Relaxed surfaces of CrMo2P12B6Hg3 (P-62m)

Miller indices refer to the conventional cell with roughly a = 5.6 Å, c = 12.8 Å. A slab's termination, or an adsorbate's site, needn't be the most stable one. Unless it was free, the lattice is the bulk crystal's, which may come from another functional.

A (0001) slab (6 B, 1 Cr, 3 Hg, 2 Mo and 12 P atoms), relaxed in r2SCAN with the first 6 atoms held:
24
Lattice="5.581 0 0 -2.7905 4.8333 0 0 0 25.2035" pbc="T T F"
P 1.788 0 12.349
P -0.894 1.549 12.349
P 1.896 3.285 12.349
Cr 0 0 13.825
Mo 2.79 1.611 13.825
Mo 0 3.222 13.825
Hg 0 0 7.034
Hg 2.79 1.611 7.07
Hg 0 3.222 7.07
P 0 0 9.738
P 2.79 1.611 9.78
P 0 3.222 9.78
B 1.846 0 10.379
B -0.923 1.599 10.379
B 1.868 3.235 10.379
P 1.775 0 15.307
P -0.887 1.537 15.307
P 1.903 3.296 15.307
B 1.845 0 17.333
B -0.922 1.597 17.333
B 1.868 3.236 17.333
P 2.79 1.611 17.839
P 0 3.222 17.839
P 0 0 17.92

A (0001) slab (12 B, 2 Cr, 6 Hg, 4 Mo and 24 P atoms), relaxed in r2SCAN with the first 18 atoms held:
48
Lattice="5.581 0 0 0 9.6666 0 0 0 27.6507" pbc="T T F"
P 1.788 0 12.349
P 4.687 1.549 12.349
P 1.896 3.285 12.349
P 4.579 4.833 12.349
P 1.896 6.382 12.349
P 4.687 8.118 12.349
Cr 0 0 13.825
Mo 2.79 1.611 13.825
Mo 0 3.222 13.825
Cr 2.79 4.833 13.825
Mo 0 6.444 13.825
Mo 2.79 8.055 13.825
P 1.788 0 15.302
P 4.687 1.549 15.302
P 1.896 3.285 15.302
P 4.579 4.833 15.302
P 1.896 6.382 15.302
P 4.687 8.118 15.302
Hg 2.826 1.655 7.177
Hg 0.032 2.041 7.36
Hg 3.838 6.56 7.666
P 5.562 0.006 9.673
P 2.788 4.842 9.678
P 5.563 3.222 9.784
P 5.573 6.45 9.774
P 2.792 8.045 9.755
P 2.78 1.609 9.862
B 1.855 3.247 10.347
B 1.822 9.654 10.331
B 4.66 1.593 10.378
B 4.619 4.842 10.361
B 1.869 6.429 10.356
B 4.651 8.075 10.369
B 4.636 1.613 17.317
B 1.853 3.234 17.29
B 4.634 4.832 17.291
B 1.853 6.432 17.29
B 4.634 8.053 17.317
B 1.851 9.665 17.27
P 5.571 0 17.831
P 2.77 1.607 17.906
P 5.577 3.233 17.908
P 2.78 4.833 17.932
P 5.577 6.433 17.905
P 2.77 8.059 17.915
Hg 0.973 4.845 19.989
Hg 2.838 9.656 20.237
Hg 0.055 0.05 20.548

A (0001) slab (24 B, 4 Cr, 12 Hg, 8 Mo and 48 P atoms), relaxed in r2SCAN:
96
Lattice="5.581 0 0 0 19.3331 0 0 0 27.6507" pbc="T T F"
Hg 2.941 14.475 5.941
Hg 0.198 16.082 5.96
Hg 2.839 12.092 7.391
Hg 0.085 13.652 7.413
Hg 0.053 18.451 7.419
Hg 2.932 16.863 7.466
P 2.78 1.576 9.643
P 2.775 4.824 9.564
P 5.564 9.705 9.633
P 2.784 8.079 9.742
P 2.781 14.519 9.668
P 5.562 3.207 9.753
P 2.782 11.302 9.806
P 5.564 16.109 9.784
P 5.568 19.303 9.805
P 5.555 6.455 9.854
P 5.56 12.92 9.871
P 2.795 17.698 9.897
B 1.867 3.221 10.196
B 1.872 6.428 10.202
B 4.622 1.603 10.302
B 4.6 4.817 10.255
B 4.646 8.104 10.295
B 1.818 9.671 10.292
B 1.856 0.015 10.364
B 4.656 11.263 10.382
B 1.864 12.936 10.396
B 4.596 14.523 10.441
B 1.843 16.071 10.427
B 4.662 17.71 10.494
P 1.875 3.269 12.199
P 1.883 6.368 12.223
P 4.679 1.551 12.331
P 4.5 4.795 12.276
P 1.78 9.709 12.302
P 1.874 12.993 12.338
P 4.699 8.143 12.353
P 4.687 11.265 12.376
P 4.512 14.494 12.407
P 1.86 16.022 12.375
P 1.796 19.32 12.353
P 4.693 17.752 12.472
Cr 2.68 4.805 13.742
Mo 0.03 6.358 13.739
Cr 0.045 0.056 13.85
Mo 2.751 1.667 13.797
Mo 0.047 3.25 13.761
Mo 2.724 8.036 13.754
Cr 0.045 9.723 13.801
Mo 2.751 11.334 13.854
Mo 0.047 12.916 13.89
Cr 2.68 14.471 13.909
Mo 0.03 16.025 13.912
Mo 2.724 17.702 13.897
P 4.512 4.828 15.244
P 4.693 8.085 15.179
P 1.78 0.042 15.348
P 4.687 1.598 15.275
P 1.874 3.326 15.313
P 1.86 6.356 15.276
P 1.796 9.653 15.298
P 4.679 11.218 15.32
P 4.699 17.81 15.298
P 4.5 14.461 15.374
P 1.883 16.034 15.428
P 1.875 12.936 15.452
B 4.596 4.857 17.209
B 1.843 6.405 17.224
B 4.662 8.044 17.157
B 4.656 1.596 17.268
B 1.864 3.27 17.254
B 1.856 9.682 17.287
B 4.622 11.27 17.349
B 1.818 0.004 17.359
B 4.6 14.484 17.396
B 1.872 16.095 17.448
B 4.646 17.77 17.356
B 1.867 12.887 17.455
P 2.782 1.635 17.845
P 5.56 3.253 17.78
P 2.795 8.031 17.754
P 5.568 9.636 17.846
P 5.555 16.122 17.797
P 5.564 6.442 17.867
P 5.562 12.874 17.897
P 2.784 17.745 17.909
P 5.564 0.039 18.018
P 2.781 4.852 17.983
P 2.78 11.243 18.008
P 2.775 14.491 18.086
Hg 0.085 3.986 20.238
Hg 2.932 7.196 20.185
Hg 0.053 8.785 20.232
Hg 2.839 2.426 20.259
Hg 2.941 4.808 21.71
Hg 0.198 6.415 21.69

A (10-10) slab (18 B, 3 Cr, 9 Hg, 6 Mo and 36 P atoms), relaxed in r2SCAN with the first 32 atoms held:
72
Lattice="5.581 0 0 0 13.0707 0 0 0 29.0798" pbc="T T F"
Mo 2.79 0 12.061
P 4.687 1.476 12.123
B 4.658 3.436 12.074
P 2.79 4.056 12.061
Hg 2.79 6.535 12.061
P 2.79 9.014 12.061
B 4.658 9.634 12.074
P 4.687 11.594 12.123
Cr 0 0 13.672
P 1.788 1.476 13.672
B 1.846 3.436 13.672
P 0 4.088 13.672
Hg 0 6.535 13.672
P 0 8.983 13.672
B 1.846 9.634 13.672
P 1.788 11.594 13.672
P 4.687 1.476 15.221
P 4.687 11.594 15.221
Mo 2.79 0 15.283
B 4.658 3.436 15.27
P 2.79 4.056 15.283
Hg 2.79 6.535 15.283
P 2.79 9.014 15.283
B 4.658 9.634 15.27
Mo 0 0 16.894
B 1.868 3.436 16.907
P 0 4.056 16.894
Hg 0 6.535 16.894
P 0 9.014 16.894
B 1.868 9.634 16.907
P 1.896 1.476 16.957
P 1.896 11.594 16.957
P 0.549 0 8.026
P 4.426 1.399 8.692
P 2.741 4.057 8.719
P 2.741 9.014 8.719
P 4.426 11.672 8.692
Hg 2.893 6.535 8.923
Cr 2.594 0 9.028
B 4.428 3.259 9.12
B 4.428 9.812 9.119
P 1.876 1.548 10.444
B 1.885 3.485 10.425
P 0.015 4.052 10.423
Hg 5.574 6.535 10.419
P 0.014 9.019 10.423
B 1.885 9.585 10.425
P 1.876 11.523 10.444
Mo 0.021 0 10.462
P 4.513 11.542 18.384
Cr 2.81 13.065 18.403
P 4.507 1.527 18.466
B 4.626 3.471 18.521
B 4.606 9.608 18.504
P 2.751 4.068 18.564
Hg 2.708 6.526 18.617
P 2.742 8.985 18.56
P 1.705 11.667 19.829
P 1.679 1.316 19.864
B 1.776 3.213 20.019
B 1.799 9.781 20.067
Mo 5.259 13.009 20.084
P 5.514 3.764 20.297
Hg 5.422 6.608 20.264
P 5.486 9.354 20.258
B 4.488 2.087 20.73
Mo 2.997 12.889 21.341
B 4.57 10.751 21.372
P 2.815 2.422 21.595
Hg 2.63 6.877 21.834
P 2.721 10.423 21.784
P 5.091 12.214 22.468

A (11-20) slab (24 B, 4 Cr, 12 Hg, 8 Mo and 48 P atoms), relaxed in r2SCAN with the first 48 atoms held:
96
Lattice="9.6666 0 0 0 13.0707 0 0 0 23.9538" pbc="T T F"
P 4.833 1.476 10.08
B 4.833 3.436 10.138
B 4.833 9.634 10.138
P 4.833 11.594 10.08
P 1.549 1.476 10.189
P 8.118 1.476 10.189
B 1.598 3.436 10.16
B 8.068 3.436 10.16
B 1.598 9.634 10.16
B 8.068 9.634 10.16
P 1.549 11.594 10.189
P 8.118 11.594 10.189
Cr 0 0 11.083
Mo 3.222 0 11.083
Mo 6.444 0 11.083
P 0 4.088 11.083
P 3.222 4.056 11.083
P 6.444 4.056 11.083
Hg 0 6.535 11.083
Hg 3.222 6.535 11.083
Hg 6.444 6.535 11.083
P 0 8.983 11.083
P 3.222 9.014 11.083
P 6.444 9.014 11.083
P 0 1.476 12.871
B 0 3.436 12.928
B 0 9.634 12.928
P 0 11.594 12.871
P 3.285 1.476 12.979
P 6.382 1.476 12.979
B 3.235 3.436 12.95
B 6.432 3.436 12.95
B 3.235 9.634 12.95
B 6.432 9.634 12.95
P 3.285 11.594 12.979
P 6.382 11.594 12.979
Mo 1.611 0 13.873
Cr 4.833 0 13.873
Mo 8.055 0 13.873
P 1.611 4.056 13.873
P 4.833 4.088 13.873
P 8.055 4.056 13.873
Hg 1.611 6.535 13.873
Hg 4.833 6.535 13.873
Hg 8.055 6.535 13.873
P 1.611 9.014 13.873
P 4.833 8.983 13.873
P 8.055 9.014 13.873
P 0 1.483 7.177
P 0 11.588 7.177
P 3.287 1.454 7.35
P 6.379 1.454 7.35
P 3.287 11.617 7.35
P 6.379 11.617 7.35
B 0 3.236 7.65
B 3.234 3.239 7.668
B 6.433 3.239 7.668
B 0 9.835 7.65
B 3.234 9.832 7.668
B 6.433 9.832 7.668
Mo 1.599 0 8.249
Mo 8.068 0 8.249
P 4.833 4.073 8.246
P 4.833 8.998 8.246
Cr 4.833 0 8.282
P 1.613 4.043 8.254
P 8.054 4.043 8.254
Hg 1.625 6.535 8.29
Hg 4.833 6.535 8.282
Hg 8.042 6.535 8.29
P 1.613 9.028 8.254
P 8.054 9.028 8.254
P 4.833 1.541 15.657
B 4.833 3.523 15.728
B 1.605 3.551 15.748
B 8.062 3.551 15.748
B 1.605 9.52 15.748
B 4.833 9.548 15.728
B 8.062 9.52 15.748
P 4.833 11.53 15.657
P 1.573 1.592 15.788
P 8.093 1.592 15.788
P 1.573 11.478 15.788
P 8.093 11.478 15.788
Cr 0 0 16.239
Mo 3.202 0 16.489
Mo 6.464 0 16.489
Hg 0 6.535 16.654
Hg 3.235 6.535 16.667
Hg 6.432 6.535 16.667
P 3.227 4.045 16.774
P 6.44 4.045 16.774
P 0 4.073 16.784
P 0 8.998 16.784
P 3.227 9.026 16.774
P 6.44 9.026 16.774

A (11-23) slab (30 B, 5 Cr, 15 Hg, 10 Mo and 60 P atoms), relaxed in r2SCAN with the first 39 atoms held:
120
Lattice="9.6666 0 0 4.8333 15.5218 0 0 0 26.2305" pbc="T T F"
P 3.222 4.581 10.977
P 6.444 4.581 10.977
P 9.667 4.554 10.96
P 4.833 7.294 11.524
P 8.118 7.236 11.615
P 11.215 7.236 11.615
B 6.432 12.893 11.891
B 9.667 12.905 11.872
B 12.901 12.893 11.891
Hg 1.611 0.988 11.99
Hg 4.833 0.988 11.99
Hg 8.055 0.988 11.99
B 3.235 4.096 12.884
B 6.432 4.096 12.884
B 9.667 4.108 12.866
P 4.833 12.944 13.02
P 8.055 12.918 13.003
P 11.278 12.918 13.003
P 4.833 9.78 13.117
Mo 3.222 7.997 13.165
Mo 6.444 7.997 13.165
Cr 9.667 7.997 13.165
P 8.118 9.722 13.208
P 11.215 9.722 13.208
P 4.833 3.049 13.31
P 1.611 3.076 13.327
P 8.055 3.076 13.327
P 9.667 5.789 13.874
P 3.285 5.731 13.965
P 6.382 5.731 13.965
B 4.833 11.4 14.222
B 8.068 11.388 14.241
B 11.265 11.388 14.241
Hg 4.833 15.005 14.34
Hg 8.055 15.005 14.34
Hg 11.278 15.005 14.34
B 1.598 2.591 15.234
B 4.833 2.603 15.215
B 8.068 2.591 15.234
Hg 4.833 3.146 6.458
Hg 1.641 3.276 6.89
Hg 8.025 3.276 6.89
P 9.667 0.459 8.224
P 3.678 0.388 8.276
P 5.989 0.388 8.276
P 4.833 5.899 8.507
P 8.066 5.987 8.566
P 11.267 5.987 8.566
B 3.248 6.969 8.609
B 6.419 6.969 8.609
B 9.667 7.044 8.585
Mo 6.432 11.057 8.611
Mo 12.901 11.057 8.611
P 4.833 12.725 8.555
P 8.109 12.652 8.634
P 11.224 12.652 8.634
Cr 9.667 11.111 8.696
P 9.667 8.87 8.963
P 3.29 8.732 9.211
P 6.377 8.732 9.211
B 8.112 14.419 9.538
B 11.221 14.419 9.538
B 4.833 14.474 9.495
Hg 9.667 2.446 9.606
Hg 3.249 2.46 9.591
Hg 6.417 2.46 9.591
B 4.833 5.589 10.503
B 8.069 5.575 10.53
B 11.265 5.575 10.53
P 6.454 14.43 10.619
P 12.879 14.43 10.619
P 9.667 14.406 10.697
Cr 4.833 9.52 10.787
Mo 8.083 9.508 10.78
Mo 11.25 9.508 10.78
P 6.395 11.228 10.895
P 12.938 11.228 10.895
P 9.667 11.304 10.853
P 9.667 11.448 15.34
P 6.449 11.446 15.376
P 12.885 11.446 15.376
Cr 4.833 6.525 15.489
Mo 8.059 6.478 15.541
Mo 11.274 6.478 15.541
P 9.667 8.282 15.455
P 3.169 8.283 15.568
P 6.497 8.283 15.568
P 3.226 1.573 15.706
P 6.44 1.573 15.706
P 9.667 1.567 15.711
P 4.833 4.339 16.173
P 1.59 4.198 16.286
P 8.077 4.198 16.286
B 9.667 9.954 16.549
B 3.202 9.971 16.662
B 6.465 9.971 16.662
Hg 9.667 13.439 16.721
B 4.833 8.197 16.809
Hg 6.43 13.559 16.762
Hg 12.903 13.559 16.762
B 3.264 0.921 17.582
B 6.403 0.921 17.582
B 9.667 1.055 17.603
Cr 9.667 4.747 17.771
P 4.833 9.852 17.81
P 8.101 10.007 17.764
P 11.232 10.007 17.764
Mo 3.246 4.891 17.865
Mo 6.42 4.891 17.865
P 4.833 6.614 17.949
P 8.187 6.546 18.053
P 11.146 6.546 18.053
P 9.667 15.368 18.112
P 1.608 0.038 18.18
P 8.058 0.038 18.18
B 8.805 8.328 18.262
B 10.528 8.328 18.262
P 3.779 2.614 18.471
P 5.888 2.614 18.471
P 9.667 2.796 18.587
